Relaxed structures from a DFT study of one Sn atom on free-standing pristine graphene

They can include metastable forms and reference structures, such as a clean host or a free molecule. Learned potentials proposed many of the starting structures, and made any amorphous part.

A slab (C72Sn), relaxed in r2SCAN+rVV10:
73
Lattice="14.7285 0 0 -7.3642 12.7552 0 0 0 14" pbc="T T F"
C 1.234 0.711 5.595
C 3.686 0.711 5.575
C 6.14 0.711 5.573
C 8.593 0.711 5.579
C 11.045 0.71 5.599
C 13.504 0.711 5.645
C 0.008 1.423 5.625
C 2.459 1.42 5.583
C 4.912 1.42 5.575
C 7.366 1.42 5.577
C 9.82 1.42 5.587
C 12.27 1.423 5.627
C 0.004 2.841 5.594
C 2.458 2.838 5.585
C 4.913 2.837 5.579
C 7.367 2.837 5.58
C 9.821 2.837 5.589
C 12.275 2.841 5.596
C -1.225 3.548 5.585
C 1.231 3.547 5.583
C 3.685 3.546 5.581
C 6.139 3.546 5.58
C 8.594 3.546 5.583
C 11.048 3.547 5.585
C -1.225 4.964 5.573
C 1.231 4.964 5.574
C 3.685 4.963 5.579
C 6.14 4.963 5.58
C 8.594 4.963 5.579
C 11.049 4.964 5.576
C -2.453 5.672 5.571
C 0.003 5.672 5.571
C 2.458 5.672 5.575
C 4.912 5.672 5.579
C 7.367 5.672 5.579
C 9.821 5.672 5.575
C -2.452 7.089 5.567
C 0.003 7.089 5.567
C 2.458 7.089 5.572
C 4.912 7.089 5.579
C 7.367 7.089 5.578
C 9.822 7.089 5.572
C -3.68 7.798 5.568
C -1.225 7.798 5.566
C 1.23 7.798 5.569
C 3.685 7.797 5.575
C 6.139 7.798 5.582
C 8.594 7.797 5.574
C -3.679 9.215 5.567
C -1.225 9.215 5.565
C 1.23 9.215 5.569
C 3.684 9.214 5.577
C 6.14 9.214 5.587
C 8.595 9.214 5.575
C -4.907 9.923 5.571
C -2.452 9.923 5.566
C 0.002 9.923 5.567
C 2.457 9.923 5.574
C 4.911 9.922 5.585
C 7.368 9.922 5.584
C -4.906 11.34 5.573
C -2.452 11.341 5.568
C 0.002 11.341 5.57
C 2.457 11.34 5.577
C 4.909 11.337 5.597
C 7.37 11.337 5.595
C -6.133 12.048 5.585
C -3.679 12.049 5.571
C -1.225 12.049 5.569
C 1.229 12.049 5.575
C 3.683 12.048 5.588
C 6.139 12.043 5.626
Sn 13.501 0.718 8.435

A slab (C72Sn), relaxed in r2SCAN+rVV10:
73
Lattice="14.7285 0 0 -7.3642 12.7552 0 0 0 14" pbc="T T F"
C 1.236 0.709 5.58
C 3.69 0.708 5.57
C 6.144 0.708 5.569
C 8.598 0.708 5.574
C 11.052 0.709 5.584
C 13.508 0.714 5.62
C 0.01 1.42 5.589
C 2.462 1.417 5.57
C 4.917 1.416 5.567
C 7.371 1.416 5.57
C 9.825 1.417 5.575
C 12.278 1.42 5.592
C 0.008 2.835 5.579
C 2.462 2.834 5.568
C 4.917 2.833 5.566
C 7.371 2.833 5.568
C 9.826 2.834 5.573
C 12.28 2.835 5.581
C -1.22 3.543 5.582
C 1.235 3.543 5.571
C 3.689 3.542 5.566
C 6.144 3.542 5.566
C 8.598 3.542 5.57
C 11.053 3.543 5.575
C -1.22 4.959 5.579
C 1.235 4.96 5.572
C 3.689 4.959 5.567
C 6.144 4.959 5.567
C 8.599 4.959 5.571
C 11.053 4.96 5.575
C -2.448 5.668 5.578
C 0.007 5.668 5.576
C 2.462 5.668 5.57
C 4.916 5.668 5.568
C 7.371 5.668 5.57
C 9.826 5.668 5.574
C -2.448 7.085 5.579
C 0.007 7.085 5.578
C 2.462 7.085 5.574
C 4.916 7.085 5.572
C 7.372 7.085 5.573
C 9.827 7.085 5.577
C -3.675 7.794 5.58
C -1.22 7.794 5.58
C 1.234 7.794 5.578
C 3.689 7.793 5.575
C 6.144 7.793 5.574
C 8.599 7.793 5.577
C -3.675 9.211 5.582
C -1.22 9.211 5.58
C 1.235 9.211 5.582
C 3.689 9.21 5.583
C 6.144 9.209 5.584
C 8.599 9.21 5.584
C -4.902 9.919 5.586
C -2.447 9.92 5.579
C 0.007 9.92 5.58
C 2.461 9.919 5.587
C 4.915 9.916 5.594
C 7.373 9.916 5.594
C -4.901 11.337 5.582
C -2.447 11.337 5.575
C 0.007 11.337 5.576
C 2.46 11.337 5.584
C 4.911 11.334 5.623
C 7.377 11.334 5.623
C -6.126 12.047 5.592
C -3.674 12.046 5.574
C -1.22 12.046 5.573
C 1.233 12.046 5.577
C 3.685 12.047 5.594
C 6.144 12.046 5.641
Sn 6.151 12.036 8.434

A slab (C72Sn), relaxed in r2SCAN+rVV10:
73
Lattice="14.7285 0 0 -7.3642 12.7552 0 0 0 14" pbc="T T F"
C 1.228 0.732 5.592
C 3.682 0.729 5.585
C 6.136 0.728 5.578
C 8.59 0.728 5.578
C 11.044 0.729 5.585
C 13.499 0.732 5.593
C -0.001 1.438 5.582
C 2.454 1.438 5.582
C 4.908 1.437 5.581
C 7.363 1.437 5.578
C 9.818 1.437 5.581
C 12.272 1.438 5.582
C -0.001 2.855 5.573
C 2.454 2.855 5.575
C 4.909 2.854 5.578
C 7.363 2.854 5.579
C 9.818 2.854 5.578
C 12.272 2.855 5.575
C -1.229 3.563 5.572
C 1.227 3.563 5.572
C 3.681 3.563 5.575
C 6.136 3.563 5.578
C 8.59 3.563 5.578
C 11.045 3.563 5.575
C -1.228 4.98 5.569
C 1.226 4.98 5.569
C 3.681 4.98 5.572
C 6.136 4.98 5.578
C 8.591 4.98 5.578
C 11.045 4.98 5.572
C -2.456 5.689 5.569
C -0.001 5.689 5.568
C 2.454 5.689 5.569
C 4.908 5.688 5.575
C 7.363 5.689 5.58
C 9.818 5.688 5.575
C -2.456 7.106 5.569
C -0.001 7.106 5.567
C 2.454 7.106 5.569
C 4.908 7.105 5.575
C 7.363 7.105 5.585
C 9.819 7.105 5.575
C -3.683 7.814 5.572
C -1.229 7.814 5.567
C 1.226 7.814 5.567
C 3.681 7.814 5.572
C 6.135 7.813 5.582
C 8.591 7.813 5.582
C -3.682 9.231 5.573
C -1.228 9.232 5.569
C 1.226 9.232 5.569
C 3.68 9.231 5.573
C 6.133 9.228 5.593
C 8.593 9.228 5.593
C -4.909 9.939 5.583
C -2.455 9.94 5.572
C -0.001 9.94 5.569
C 2.453 9.94 5.571
C 4.907 9.939 5.583
C 7.363 9.934 5.623
C -4.906 11.357 5.593
C -2.455 11.357 5.575
C -0.001 11.357 5.572
C 2.453 11.357 5.575
C 4.904 11.357 5.593
C 7.363 11.357 5.641
C -6.132 12.07 5.622
C -3.682 12.066 5.582
C -1.228 12.066 5.574
C 1.226 12.066 5.574
C 3.679 12.066 5.582
C 6.13 12.07 5.622
Sn 7.356 11.357 8.433

A slab (C72Sn), relaxed in r2SCAN+rVV10:
73
Lattice="14.7285 0 0 -7.3642 12.7552 0 0 0 14" pbc="T T F"
C 1.232 0.705 5.625
C 3.683 0.709 5.583
C 6.136 0.709 5.573
C 8.59 0.709 5.573
C 11.044 0.709 5.583
C 13.494 0.705 5.625
C -0.001 1.417 5.644
C 2.458 1.418 5.595
C 4.909 1.418 5.574
C 7.363 1.417 5.57
C 9.817 1.417 5.575
C 12.268 1.418 5.596
C -0.001 2.841 5.625
C 2.455 2.835 5.584
C 4.909 2.834 5.57
C 7.363 2.834 5.567
C 9.817 2.834 5.571
C 12.271 2.835 5.586
C -1.231 3.547 5.596
C 1.229 3.547 5.594
C 3.682 3.544 5.572
C 6.136 3.543 5.566
C 8.59 3.543 5.566
C 11.044 3.544 5.574
C -1.229 4.962 5.584
C 1.227 4.962 5.582
C 3.681 4.961 5.569
C 6.136 4.96 5.563
C 8.59 4.96 5.564
C 11.045 4.961 5.572
C -2.457 5.67 5.575
C -0.001 5.67 5.585
C 2.454 5.67 5.573
C 4.908 5.669 5.565
C 7.363 5.669 5.563
C 9.817 5.669 5.567
C -2.456 7.087 5.573
C -0.001 7.086 5.579
C 2.454 7.087 5.572
C 4.908 7.086 5.565
C 7.363 7.086 5.563
C 9.818 7.086 5.567
C -3.684 7.795 5.57
C -1.229 7.795 5.576
C 1.226 7.795 5.575
C 3.681 7.795 5.569
C 6.135 7.795 5.565
C 8.59 7.795 5.566
C -3.683 9.212 5.573
C -1.229 9.212 5.576
C 1.226 9.212 5.575
C 3.681 9.212 5.572
C 6.135 9.212 5.569
C 8.591 9.212 5.57
C -4.911 9.92 5.574
C -2.456 9.921 5.576
C -0.001 9.921 5.576
C 2.453 9.921 5.575
C 4.908 9.92 5.573
C 7.363 9.92 5.572
C -4.91 11.337 5.583
C -2.456 11.338 5.58
C -0.001 11.338 5.576
C 2.454 11.338 5.579
C 4.908 11.337 5.582
C 7.363 11.336 5.584
C -6.137 12.043 5.595
C -3.683 12.046 5.586
C -1.229 12.047 5.576
C 1.226 12.047 5.576
C 3.68 12.046 5.584
C 6.134 12.043 5.594
Sn 0 1.416 8.437

A slab (C72Sn), relaxed in r2SCAN+rVV10:
73
Lattice="14.7285 0 0 -7.3642 12.7552 0 0 0 14" pbc="T T F"
C 1.218 0.713 5.643
C 3.677 0.713 5.591
C 6.128 0.713 5.572
C 8.582 0.713 5.569
C 11.036 0.713 5.575
C 13.487 0.713 5.596
C -0.015 1.425 5.626
C 2.451 1.425 5.622
C 4.901 1.422 5.579
C 7.355 1.422 5.571
C 9.809 1.422 5.572
C 12.263 1.422 5.584
C -0.011 2.843 5.596
C 2.447 2.843 5.593
C 4.901 2.84 5.582
C 7.355 2.839 5.574
C 9.809 2.839 5.575
C 12.264 2.84 5.585
C -1.238 3.549 5.584
C 1.218 3.55 5.585
C 3.673 3.549 5.58
C 6.127 3.548 5.577
C 8.582 3.548 5.574
C 11.037 3.548 5.579
C -1.237 4.966 5.575
C 1.218 4.966 5.574
C 3.673 4.966 5.573
C 6.128 4.965 5.574
C 8.582 4.965 5.574
C 11.037 4.965 5.575
C -2.465 5.674 5.573
C -0.01 5.674 5.572
C 2.446 5.674 5.571
C 4.9 5.674 5.571
C 7.355 5.674 5.573
C 9.809 5.674 5.574
C -2.464 7.091 5.569
C -0.009 7.091 5.567
C 2.445 7.091 5.567
C 4.9 7.091 5.569
C 7.355 7.091 5.574
C 9.81 7.091 5.574
C -3.692 7.799 5.571
C -1.237 7.8 5.567
C 1.218 7.8 5.566
C 3.673 7.8 5.567
C 6.127 7.799 5.571
C 8.582 7.8 5.576
C -3.691 9.216 5.572
C -1.237 9.217 5.566
C 1.218 9.217 5.564
C 3.673 9.217 5.567
C 6.127 9.216 5.573
C 8.582 9.216 5.582
C -4.918 9.924 5.579
C -2.464 9.925 5.569
C -0.01 9.926 5.565
C 2.445 9.926 5.566
C 4.9 9.925 5.571
C 7.354 9.924 5.58
C -4.916 11.339 5.591
C -2.463 11.342 5.571
C -0.009 11.343 5.566
C 2.445 11.343 5.567
C 4.899 11.342 5.573
C 7.352 11.339 5.593
C -6.146 12.045 5.622
C -3.69 12.051 5.582
C -1.236 12.052 5.569
C 1.218 12.052 5.567
C 3.672 12.052 5.571
C 6.126 12.05 5.584
Sn 1.204 0.721 8.436
